Relaxed structures from a DFT study of these cases:
- an O vacancy with added N near the interface of amorphous Al2O3 on amorphous InGaZn4O7
- an O vacancy near the interface of amorphous Al2O3 on amorphous InGaZn4O7

They can include metastable forms and reference structures, such as a clean host or a free molecule. Learned potentials proposed many of the starting structures, and made any amorphous part.

A periodic cell (Al52Ga11In11NO154Zn44, charge +1), relaxed in r2SCAN:
273
Lattice="11 0 0 0 11 0 0 0 25.5228" pbc="T T T"
O 2.18 0.32 0.026
Zn 3.575 4.394 0.044
Al 3.62 1.355 0.05
Zn 0.553 1.329 0.182
O 5.522 3.889 0.164
O 8.566 7.757 0.17
Al 10.678 4.584 0.357
Zn 2.265 6.948 0.352
Zn 10.522 7.907 0.433
Zn 5.094 8.634 0.381
Ga 6.65 0.499 0.504
O 7.006 9.729 0.583
In 7.562 5.819 0.658
O 3.211 8.833 0.788
Zn 8.63 2.296 1.411
O 2.999 5.598 1.444
O 6.016 7.201 1.434
O 3.97 1.871 1.709
O 10.437 1.552 1.831
O 6.883 1.36 2.114
O 7.778 3.974 2.055
O 0.884 7.598 2.101
In 7.762 8.45 2.117
O 10.859 4.468 2.151
In 5.723 3.189 2.257
Zn 4.473 6.509 2.38
Zn 1.366 5.697 2.584
O 8.692 6.593 2.562
Zn 2.385 8.873 2.618
Zn 10.732 10.89 2.772
Ga 3.077 0.945 3.045
O 9.568 9.354 2.956
O 1.697 10.664 3.054
Zn 0.351 2.762 3.167
O 4.885 4.858 3.307
Zn 10.508 7.673 3.528
In 8.974 4.803 3.619
O 3.816 7.898 3.628
O 6.984 9.594 3.651
Zn 6.33 0.616 3.84
O 2.173 2.4 3.828
O 4.413 10.97 3.839
O 5.504 2.496 4.381
Zn 5.296 8.949 4.412
O 1.974 5.449 4.452
Ga 8.693 10.016 4.596
O 10.227 3.35 4.716
In 3.454 3.826 4.65
O 10.34 0.161 4.791
Zn 5.783 5.72 4.803
O 0.973 8.388 4.866
O 9.987 6.306 5.014
Zn 2.64 7.283 5.083
Zn 1.118 10.342 5.102
O 7.718 0.454 5.324
O 7.601 4.987 5.263
O 6.404 7.369 5.498
Zn 4.313 0.482 5.717
In 0.405 4.806 5.75
O 8.963 8.649 5.812
Zn 9.472 1.571 5.904
Ga 8.18 6.853 5.862
O 4.668 4.659 6.075
In 6.479 3.216 6.153
O 5.127 9.737 6.203
O 2.468 0.164 6.257
In 10.808 7.966 6.595
O 1.849 3.532 6.667
O 3.292 7.707 6.852
Zn 6.717 10.783 6.863
Zn 1.52 1.614 6.999
O 5.415 1.418 7.056
O 8.229 2.45 7.135
Zn 5.37 8.092 7.147
O 0.6 6.152 7.412
Zn 2.832 9.548 7.488
O 10.728 1.437 7.623
O 0.825 9.394 7.65
O 8.767 6.839 7.689
Zn 4.69 5.09 7.961
O 6.271 4.028 8.171
Zn 2.347 6.768 8.226
O 5.657 6.736 8.444
O 6.912 9.642 8.398
Ga 1.997 3.775 8.528
Zn 4.233 1.162 8.571
Zn 9.721 2.824 8.559
Zn 7.371 5.598 8.712
Zn 0.102 10.831 8.699
Zn 7.014 2.342 8.752
O 2.573 2.058 8.928
Zn 10.27 5.69 8.913
O 3.123 5.096 9.099
In 8.496 8.481 9.1
O 3.967 10.189 9.052
O 8.809 4.439 9.326
O 0.406 3.993 9.392
O 9.536 10.166 9.747
O 5.685 1.458 9.921
O 2.357 7.679 9.88
Zn 5.793 10.344 9.878
O 8.516 2.03 10.097
O 10.397 7.178 10.168
Zn 5.7 7.229 10.271
O 1.233 10.934 10.33
O 7.615 7.073 10.352
Ga 8.487 0.344 10.831
In 2.859 9.491 10.784
Ga 1.008 7.251 11.036
In 2.225 1.646 11.051
Ga 8.395 3.711 11.09
Zn 3.394 5.196 11.178
O 6.568 4.009 11.348
O 7.059 10.313 11.322
Ga 5.413 2.545 11.377
Zn 0.383 4.347 11.354
O 3.698 3.235 11.504
Zn 10.782 10.042 11.452
O 4.623 8.017 11.643
Zn 8.991 6.956 11.726
O 3.63 0.167 11.787
O 9.595 4.969 11.81
N 4.808 6.374 11.873
O 1.601 5.762 12.039
O 1.139 8.784 12.048
O 0.697 2.61 12.121
O 9.66 0.4 12.237
O 9.336 8.652 12.643
Zn 6.444 5.447 12.716
O 8.438 2.713 12.861
Zn 7.68 9.571 13.02
O 5.649 1.663 13.102
Ga 10.144 1.983 13.114
Al 4.18 0.505 13.412
O 7.994 6.255 13.614
Zn 4.732 7.359 13.632
Zn 10.945 8.594 13.698
Zn 9.631 5.255 13.771
Zn 4.267 3.288 14.015
Al 1.863 6.05 14.025
O 2.873 7.514 13.954
O 3.157 1.672 14.119
Ga 7.09 2.511 14.093
Zn 1.526 2.695 14.142
O 2.682 4.446 14.203
O 0.116 6.684 14.204
O 6.312 8.274 14.23
O 6.135 4.154 14.281
O 0.166 1.243 14.396
O 10.531 3.73 14.376
O 4.199 9.987 14.386
O 7.157 10.61 14.594
O 1.178 9.637 14.823
Al 7.615 7.299 15.016
Al 2.793 8.95 14.964
Al 5.753 9.76 15.315
Al 0.318 0.009 15.55
O 7.76 1.906 15.716
Al 8.086 0.198 15.947
O 9.107 7.8 15.858
O 9.666 10.421 15.94
Al 5.866 4.785 16.043
O 4.318 5.751 15.956
O 1.69 5.963 15.954
Al 0.065 6.736 16.043
O 4.561 3.263 16.11
Al 10.728 3.777 16.11
Al 2.894 4.475 16.113
O 1.471 3.238 16.237
O 6.837 6.37 16.268
O 5.31 0.172 16.573
O 10.027 5.4 16.571
O 3.162 8.414 16.597
O 6.417 8.936 16.75
O 7.354 4.133 16.964
Al 9.728 8.991 16.989
O 0.878 0.522 17.054
Al 4.812 1.811 17.097
O 0.319 8.203 17.085
O 9.825 2.836 17.231
Al 3.524 6.52 17.42
Al 1.587 1.99 17.52
Al 7.931 2.506 17.525
Al 8.478 5.371 17.531
O 7.727 0.102 17.715
Al 6.424 7.494 17.843
O 3.262 1.546 17.925
O 3.062 4.755 17.893
Al 1.902 8.656 17.857
Al 6.083 10.291 18.017
O 6.129 2.349 18.2
O 5.03 6.558 18.433
O 7.773 6.618 18.594
O 2.427 7.202 18.637
O 9.439 9.453 18.675
O 2.219 10.054 18.843
O 1.074 2.96 18.899
O 8.756 1.935 19.126
Al 10.174 3.089 19.099
O 9.15 4.586 19.076
O 5.957 8.845 19.1
O 5.08 0.164 19.348
Al 8.931 0.174 19.255
Al 3.321 0.369 19.257
Al 2.493 4.195 19.448
Al 5.724 3.108 19.724
O 3.918 3.123 20.086
O 6.448 4.699 20.059
O 1.137 5.296 20.07
Al 5.19 5.941 20.09
O 0.72 8.426 20.123
Al 9.99 8.514 20.061
Al 8.189 5.627 20.16
O 10.663 0.268 20.258
Al 2.022 6.965 20.344
Al 1.174 10.158 20.422
O 9.351 6.993 20.475
O 3.565 5.598 20.641
Al 5.019 8.66 20.592
O 7.735 10.818 20.558
O 2.429 0.449 20.794
Al 6.091 0.369 20.899
O 10.533 3.043 20.939
O 3.288 8.354 20.991
O 5.876 2.094 21.16
O 5.843 7.173 21.198
Al 0.579 4.365 21.428
O 9.513 9.195 21.645
Al 10.735 1.443 21.671
O 5.275 10 21.678
Al 4.212 2.655 21.846
O 8.37 5.553 22.032
O 2.196 3.756 22.06
O 1.82 6.646 22.149
Al 9.025 7.303 22.195
Al 8.397 10.491 22.226
O 0.944 10.072 22.358
O 9.225 1.136 22.518
Al 3.283 5.35 22.517
Al 2.339 0.329 22.587
O 3.942 1.164 22.782
O 4.705 4.1 22.817
Al 2.958 8.084 22.762
O 6.825 0.338 22.988
O 1.051 1.62 22.953
O 10.793 4.813 22.971
O 7.627 7.944 23.009
Al 5.966 7.23 23.09
O 4.199 6.846 23.172
Al 8.958 4.582 23.343
O 10.428 7.502 23.289
O 7.551 3.387 23.398
Al 10.61 9.321 23.379
Al 5.055 10.575 23.4
Al 7.894 1.669 23.548
O 3.243 9.859 23.506
Al 0.808 6.361 23.667
Al 1.637 3.273 23.788
O 8.957 9.958 23.896
Al 6.037 4.224 23.993
O 2.276 5.101 24.101
O 5.751 8.878 24.099
O 6.525 5.889 24.214
O 1.924 7.875 24.238
Al 7.7 8.893 24.557
O 3.011 2.742 24.775
Al 2.118 9.575 25.03
O 5.048 0.42 25.091
O 0.387 3.164 25.119
O 9.074 4.739 25.127
O 0.292 9.557 25.097
O 8.022 1.475 25.273
O 0.342 6.15 25.442

A periodic cell (Al52Ga11In11NO154Zn44, charge +1), relaxed in r2SCAN:
273
Lattice="11 0 0 0 11 0 0 0 25.5228" pbc="T T T"
Al 3.63 1.355 0.041
Zn 3.576 4.397 0.047
Zn 0.56 1.332 0.187
O 5.526 3.899 0.165
O 8.567 7.754 0.171
Al 10.687 4.582 0.352
Zn 2.26 6.96 0.364
Zn 10.521 7.904 0.435
Zn 5.094 8.638 0.378
Ga 6.65 0.501 0.514
O 7.011 9.731 0.58
In 7.564 5.819 0.659
O 3.213 8.84 0.788
Zn 8.618 2.312 1.407
O 2.99 5.599 1.442
O 6.011 7.201 1.429
O 3.962 1.875 1.7
O 10.423 1.561 1.816
O 6.877 1.367 2.12
O 7.763 3.986 2.053
O 10.848 4.473 2.144
O 0.872 7.606 2.092
In 7.746 8.454 2.121
In 5.709 3.198 2.262
Zn 4.463 6.519 2.378
Zn 1.351 5.702 2.577
O 8.689 6.603 2.567
Zn 2.37 8.889 2.617
Zn 10.692 10.897 2.76
Ga 3.05 0.956 3.033
O 9.541 9.359 2.96
O 1.664 10.677 3.027
Zn 0.322 2.772 3.163
O 4.868 4.872 3.31
Zn 10.484 7.676 3.516
In 8.941 4.814 3.628
O 3.795 7.905 3.622
O 6.955 9.599 3.65
Zn 6.297 0.625 3.848
O 2.149 2.418 3.802
O 4.383 10.986 3.833
O 5.486 2.51 4.371
O 1.942 5.46 4.446
Zn 5.274 8.947 4.43
In 3.421 3.838 4.64
Ga 8.651 10.028 4.603
O 10.187 3.362 4.705
O 10.286 0.179 4.778
Zn 5.736 5.751 4.818
O 0.938 8.392 4.849
O 9.954 6.321 5.027
Zn 2.614 7.291 5.074
Zn 1.061 10.347 5.075
O 7.563 5.014 5.265
O 7.668 0.452 5.354
O 6.358 7.389 5.535
Zn 4.257 0.494 5.713
In 0.369 4.814 5.742
O 8.92 8.664 5.82
Zn 9.418 1.579 5.913
Ga 8.136 6.873 5.868
In 6.436 3.239 6.148
O 4.624 4.671 6.07
O 2.403 0.182 6.208
O 5.063 9.749 6.197
O 1.796 3.533 6.648
In 10.77 7.959 6.579
O 3.252 7.707 6.843
Zn 6.63 10.806 6.888
O 5.364 1.453 7.045
Zn 1.462 1.607 7.003
O 8.183 2.48 7.144
Zn 5.327 8.139 7.22
O 0.563 6.15 7.414
Zn 2.767 9.559 7.441
O 10.658 1.466 7.622
O 0.762 9.405 7.618
O 8.732 6.87 7.702
Zn 4.649 5.115 7.953
O 6.226 4.039 8.165
Zn 2.324 6.752 8.216
O 6.748 9.64 8.416
Ga 1.932 3.771 8.507
O 5.617 6.743 8.485
Zn 4.19 1.143 8.568
Zn 9.639 2.869 8.56
Zn 10.998 10.826 8.649
Zn 6.91 2.329 8.738
Zn 7.306 5.641 8.688
O 2.495 2.043 8.879
Zn 10.234 5.732 8.918
O 3.861 10.244 8.957
O 3.084 5.057 9.098
In 8.354 8.53 9.065
O 0.341 3.99 9.39
O 8.736 4.52 9.361
O 9.438 10.189 9.714
O 5.639 1.393 9.924
O 2.409 7.659 9.86
Zn 5.678 10.131 10.049
O 8.416 2.119 10.102
O 10.474 7.12 10.245
O 1.117 10.9 10.283
Zn 5.624 7.043 10.415
O 7.601 7.152 10.394
In 2.828 9.542 10.685
Ga 8.451 0.42 10.815
In 2.057 1.615 10.976
Ga 1.109 7.223 11.045
Ga 8.319 3.8 11.089
O 6.295 4.064 11.241
Zn 3.47 4.986 11.163
O 4.773 8.596 11.217
Zn 0.366 4.407 11.342
Ga 5.257 2.416 11.371
Zn 10.71 9.981 11.43
O 7.064 10.415 11.396
O 3.553 3.059 11.486
N 5.405 5.37 11.552
Zn 9.019 7 11.7
O 3.485 0.228 11.819
O 9.562 4.989 11.85
O 1.758 5.724 12.025
O 1.189 8.782 12.024
O 0.659 2.671 12.134
O 9.667 0.462 12.188
O 9.429 8.692 12.636
O 8.344 2.741 12.799
Zn 4.78 8.13 13.046
Zn 7.793 9.648 13.017
O 5.581 1.681 13.131
Ga 10.113 2.034 13.107
Zn 6.473 5.562 13.112
Al 4.095 0.517 13.418
O 8.082 6.329 13.72
Zn 0.048 8.575 13.675
Zn 9.7 5.305 13.802
O 3.093 7.504 13.848
Al 2.034 6.056 14.006
Ga 7.094 2.46 14.115
Zn 1.552 2.667 14.112
Zn 4.308 3.229 14.12
O 6.383 8.337 14.144
O 2.732 4.404 14.218
O 0.244 6.664 14.194
O 0.175 1.223 14.344
O 3.159 1.619 14.312
O 4.271 9.946 14.313
O 10.445 3.681 14.382
O 6.199 4.102 14.387
O 7.226 10.668 14.603
O 1.28 9.612 14.808
Al 2.879 8.881 14.951
Al 7.626 7.389 15.084
Al 5.827 9.792 15.301
Al 0.396 -0.001 15.506
O 7.817 1.917 15.734
O 1.822 6.02 15.948
O 9.153 7.802 15.893
O 9.742 10.414 15.931
Al 8.178 0.213 15.96
O 4.351 5.681 16.011
Al 0.17 6.727 16.042
Al 10.732 3.74 16.102
Al 2.936 4.447 16.139
Al 5.905 4.775 16.116
O 1.475 3.25 16.233
O 4.593 3.228 16.16
O 6.823 6.387 16.258
O 5.335 0.138 16.568
O 10.118 5.395 16.572
O 3.238 8.41 16.592
O 6.51 8.917 16.705
O 0.933 0.527 17.014
O 7.409 4.154 17.018
Al 9.801 8.995 16.996
Al 4.838 1.773 17.12
O 0.391 8.205 17.07
O 9.845 2.831 17.254
Al 3.545 6.478 17.427
Al 1.621 1.99 17.517
Al 7.961 2.51 17.549
Al 8.577 5.363 17.562
O 7.774 0.094 17.714
Al 6.45 7.464 17.824
Al 1.971 8.659 17.84
O 3.289 1.532 17.942
O 3.057 4.725 17.921
Al 6.134 10.273 18.006
O 6.165 2.332 18.204
O 5.059 6.531 18.439
O 7.813 6.607 18.581
O 2.46 7.201 18.634
O 9.492 9.454 18.677
O 2.245 10.049 18.842
O 1.099 2.933 18.913
O 8.78 1.933 19.147
Al 10.212 3.077 19.12
O 9.212 4.591 19.105
O 5.969 8.824 19.062
O 5.118 0.15 19.337
Al 8.97 0.171 19.268
Al 3.353 0.355 19.268
Al 2.513 4.177 19.483
Al 5.756 3.096 19.728
O 3.952 3.105 20.098
O 6.478 4.688 20.061
O 1.149 5.294 20.068
Al 5.212 5.923 20.096
O 0.746 8.417 20.137
Al 10.018 8.512 20.071
Al 8.21 5.625 20.166
O 10.692 0.268 20.262
Al 2.039 6.96 20.339
Al 1.201 10.149 20.427
O 9.362 6.998 20.479
O 3.583 5.581 20.64
Al 5.041 8.647 20.574
O 7.763 10.798 20.553
O 2.46 0.431 20.8
Al 6.122 0.354 20.898
O 10.554 3.037 20.954
O 3.313 8.342 20.983
O 5.915 2.08 21.161
O 5.867 7.166 21.187
Al 0.584 4.375 21.434
O 9.54 9.197 21.65
Al 10.757 1.437 21.682
O 5.298 9.985 21.666
Al 4.258 2.639 21.852
O 8.383 5.554 22.034
O 2.201 3.762 22.05
O 1.837 6.642 22.145
Al 9.041 7.302 22.201
Al 8.415 10.482 22.231
O 0.961 10.073 22.363
O 9.24 1.13 22.521
Al 3.296 5.341 22.515
Al 2.36 0.324 22.593
O 3.972 1.152 22.779
O 4.723 4.093 22.813
Al 2.978 8.075 22.757
O 6.841 0.327 22.979
O 1.075 1.618 22.952
O 10.798 4.819 22.973
O 7.64 7.952 23.002
Al 5.983 7.228 23.085
O 4.219 6.837 23.162
Al 8.965 4.582 23.347
O 10.443 7.501 23.291
O 7.561 3.384 23.396
Al 10.626 9.318 23.383
Al 5.072 10.564 23.395
Al 7.904 1.664 23.547
O 3.263 9.85 23.498
Al 0.825 6.36 23.668
Al 1.654 3.271 23.782
O 8.972 9.955 23.902
Al 6.049 4.224 23.997
O 2.288 5.098 24.096
O 5.762 8.872 24.098
O 6.545 5.887 24.206
O 1.942 7.87 24.234
Al 7.709 8.893 24.559
O 3.035 2.744 24.758
Al 2.127 9.573 25.022
O 5.056 0.414 25.088
O 0.405 3.166 25.114
O 9.079 4.733 25.13
O 0.304 9.549 25.098
O 8.018 1.475 25.272
O 0.35 6.148 25.437
O 2.186 0.324 25.519

A periodic cell (Al52Ga11In11NO154Zn44, charge +2, net moment 1 μB), relaxed in r2SCAN:
273
Lattice="11 0 0 0 11 0 0 0 25.5228" pbc="T T T"
O 2.193 0.305 0.052
Al 3.63 1.343 0.058
Zn 3.585 4.361 0.062
Zn 0.562 1.323 0.178
O 5.527 3.878 0.173
Zn 2.361 6.878 0.242
O 8.578 7.764 0.203
Al 10.691 4.585 0.351
Zn 10.552 7.904 0.437
Zn 5.103 8.646 0.384
Ga 6.664 0.508 0.5
O 7.013 9.736 0.6
In 7.571 5.838 0.656
O 3.215 8.8 0.778
Zn 8.631 2.326 1.401
O 3.005 5.593 1.452
O 6.026 7.216 1.468
O 3.97 1.875 1.717
O 10.433 1.564 1.831
O 6.897 1.368 2.115
O 7.768 4.008 2.055
O 0.833 7.623 2.119
In 7.752 8.478 2.14
O 10.843 4.485 2.152
In 5.722 3.195 2.262
Zn 4.47 6.514 2.389
Zn 1.342 5.742 2.546
O 8.7 6.641 2.633
Zn 2.354 8.865 2.582
Zn 10.707 10.903 2.765
Ga 3.053 0.949 3.039
O 9.536 9.386 3.005
O 1.673 10.663 3.053
Zn 0.324 2.788 3.163
O 4.863 4.858 3.337
Zn 10.457 7.663 3.531
In 8.937 4.82 3.64
O 3.796 7.909 3.63
O 6.964 9.639 3.707
Zn 6.324 0.622 3.835
O 2.151 2.412 3.817
O 4.399 10.984 3.842
O 5.564 2.469 4.364
O 1.922 5.485 4.444
Zn 5.253 8.963 4.429
In 3.378 3.873 4.639
Ga 8.684 10.016 4.643
O 10.183 3.359 4.723
O 10.306 0.183 4.813
Zn 5.737 5.747 4.833
O 0.925 8.392 4.874
O 9.932 6.324 5.083
Zn 2.604 7.314 5.079
Zn 1.099 10.342 5.08
O 7.554 5.003 5.281
O 7.718 0.463 5.42
O 6.353 7.38 5.579
Zn 4.295 0.526 5.71
In 0.358 4.833 5.751
Zn 9.441 1.557 5.934
Ga 8.135 6.856 5.924
O 8.909 8.666 5.88
In 6.449 3.23 6.138
O 4.638 4.62 6.079
O 2.441 0.202 6.202
O 5.083 9.759 6.205
O 1.806 3.558 6.636
In 10.772 7.979 6.609
O 3.291 7.728 6.846
Zn 6.645 10.771 6.93
Zn 1.502 1.627 6.99
O 5.415 1.443 7.054
O 8.211 2.474 7.147
Zn 5.361 8.144 7.238
O 0.572 6.17 7.435
Zn 2.81 9.589 7.437
O 10.682 1.47 7.585
O 0.81 9.42 7.617
O 8.689 6.849 7.761
Zn 4.665 5.084 7.948
O 6.264 4.035 8.172
Zn 2.329 6.801 8.22
O 6.721 9.542 8.434
Ga 1.959 3.802 8.493
O 5.563 6.724 8.529
Zn 4.229 1.19 8.581
Zn 9.739 2.865 8.595
Zn 0.036 10.83 8.649
Zn 6.986 2.345 8.768
Zn 7.305 5.614 8.82
O 2.534 2.079 8.863
Zn 10.23 5.727 8.922
O 3.878 10.281 8.964
O 3.098 5.099 9.081
In 8.366 8.479 9.17
O 8.784 4.463 9.349
O 0.377 3.991 9.386
O 9.473 10.16 9.683
O 5.688 1.429 9.928
O 2.383 7.681 9.883
O 8.522 2.051 10.068
Zn 5.667 10.235 10.056
O 10.381 7.167 10.22
Zn 5.498 7.277 10.35
O 1.136 10.97 10.278
O 7.48 7.051 10.433
In 2.793 9.588 10.693
Ga 8.506 0.378 10.811
In 2.143 1.684 10.981
Ga 1.029 7.256 11.032
Ga 8.392 3.696 11.118
Zn 3.399 5.113 11.131
O 4.754 8.769 11.267
O 7.123 10.34 11.329
Ga 5.386 2.513 11.382
O 3.671 3.196 11.429
O 6.561 3.977 11.358
Zn 0.382 4.38 11.359
Zn 10.742 9.998 11.428
Zn 8.946 6.944 11.749
O 3.517 0.278 11.778
O 9.591 4.954 11.828
N 4.916 6.102 11.917
O 1.674 5.756 12.004
O 1.162 8.804 12.019
O 0.694 2.648 12.127
O 9.695 0.418 12.2
O 9.389 8.66 12.618
O 8.43 2.666 12.856
Zn 6.474 5.323 12.852
Zn 4.794 7.899 13.045
Zn 7.76 9.622 13.027
O 5.625 1.648 13.103
Ga 10.161 1.985 13.124
Al 4.133 0.515 13.391
O 8.019 6.242 13.615
Zn 10.994 8.579 13.684
Zn 9.679 5.266 13.79
O 3.044 7.505 13.832
Al 1.993 6.054 14.001
Ga 7.11 2.418 14.113
Zn 1.561 2.679 14.134
Zn 4.312 3.234 14.108
O 6.384 8.341 14.11
O 3.179 1.64 14.241
O 2.731 4.415 14.189
O 0.206 6.666 14.174
O 6.187 4.074 14.345
O 4.254 9.953 14.303
O 0.215 1.207 14.361
O 10.515 3.692 14.377
O 7.21 10.677 14.589
O 1.254 9.597 14.805
Al 2.87 8.891 14.928
Al 7.604 7.322 14.99
Al 5.808 9.784 15.275
Al 0.381 10.977 15.524
O 7.816 1.905 15.749
O 9.115 7.797 15.821
O 1.784 5.995 15.922
O 9.722 10.404 15.93
Al 8.151 0.196 15.967
O 4.338 5.691 15.997
Al 0.147 6.724 16.018
O 4.587 3.237 16.149
Al 10.753 3.757 16.104
Al 2.935 4.456 16.126
Al 5.899 4.782 16.076
O 1.493 3.243 16.232
O 6.807 6.387 16.218
O 5.329 0.151 16.552
O 10.101 5.399 16.559
O 3.205 8.395 16.571
O 6.45 8.917 16.695
O 0.915 0.528 17.027
O 7.401 4.157 16.989
Al 9.751 8.964 16.974
Al 4.84 1.78 17.112
O 0.352 8.19 17.056
O 9.853 2.848 17.246
Al 3.549 6.491 17.423
Al 1.622 1.991 17.519
Al 7.96 2.521 17.536
Al 8.572 5.351 17.554
O 7.754 0.061 17.716
Al 6.446 7.462 17.799
Al 1.94 8.646 17.823
O 3.287 1.53 17.934
O 3.051 4.737 17.91
Al 6.108 10.259 17.988
O 6.165 2.338 18.201
O 5.059 6.531 18.431
O 7.813 6.606 18.555
O 2.449 7.199 18.625
O 9.478 9.436 18.664
O 2.223 10.042 18.821
O 1.1 2.937 18.91
O 8.784 1.918 19.12
Al 10.209 3.071 19.113
O 9.197 4.58 19.1
O 5.973 8.818 19.064
O 5.103 0.139 19.325
Al 8.954 0.154 19.252
Al 3.34 0.341 19.251
Al 2.511 4.18 19.473
Al 5.753 3.102 19.722
O 3.948 3.115 20.097
O 6.475 4.694 20.058
O 1.149 5.289 20.068
Al 5.209 5.931 20.092
O 0.735 8.408 20.134
Al 10.005 8.506 20.063
Al 8.2 5.622 20.159
O 10.682 0.256 20.258
Al 2.033 6.958 20.333
Al 1.189 10.141 20.417
O 9.344 6.995 20.474
O 3.582 5.588 20.641
Al 5.044 8.65 20.572
O 7.757 10.802 20.555
O 2.454 0.42 20.787
Al 6.111 0.352 20.873
O 10.554 3.03 20.95
O 3.309 8.347 20.975
O 5.911 2.077 21.151
O 5.863 7.167 21.196
Al 0.585 4.367 21.431
O 9.526 9.189 21.649
Al 10.754 1.428 21.675
O 5.301 9.988 21.667
Al 4.261 2.64 21.848
O 8.378 5.55 22.035
O 2.199 3.766 22.067
O 1.834 6.637 22.143
Al 9.03 7.301 22.196
Al 8.409 10.485 22.23
O 0.961 10.063 22.357
O 9.24 1.129 22.52
Al 3.296 5.345 22.516
Al 2.361 0.318 22.578
Al 2.969 8.086 22.743
O 3.968 1.154 22.774
O 4.722 4.092 22.82
O 6.841 0.33 22.998
O 1.075 1.608 22.954
O 10.801 4.816 22.976
O 7.639 7.934 23.026
Al 5.976 7.231 23.093
O 4.209 6.849 23.172
Al 8.967 4.582 23.346
O 10.431 7.498 23.294
O 7.562 3.387 23.406
Al 10.621 9.317 23.378
Al 5.076 10.574 23.392
Al 7.908 1.667 23.545
O 3.261 9.857 23.504
Al 0.807 6.361 23.653
Al 1.651 3.261 23.784
O 8.969 9.953 23.903
Al 6.048 4.221 24.003
O 2.304 5.107 24.115
O 5.768 8.879 24.109
O 6.523 5.89 24.233
O 1.926 7.882 24.216
Al 7.714 8.891 24.567
O 3.02 2.724 24.773
Al 2.126 9.568 25.025
O 5.059 0.415 25.097
O 0.401 3.162 25.119
O 9.083 4.748 25.132
O 0.302 9.559 25.097
O 8.038 1.48 25.273
O 0.37 6.147 25.442
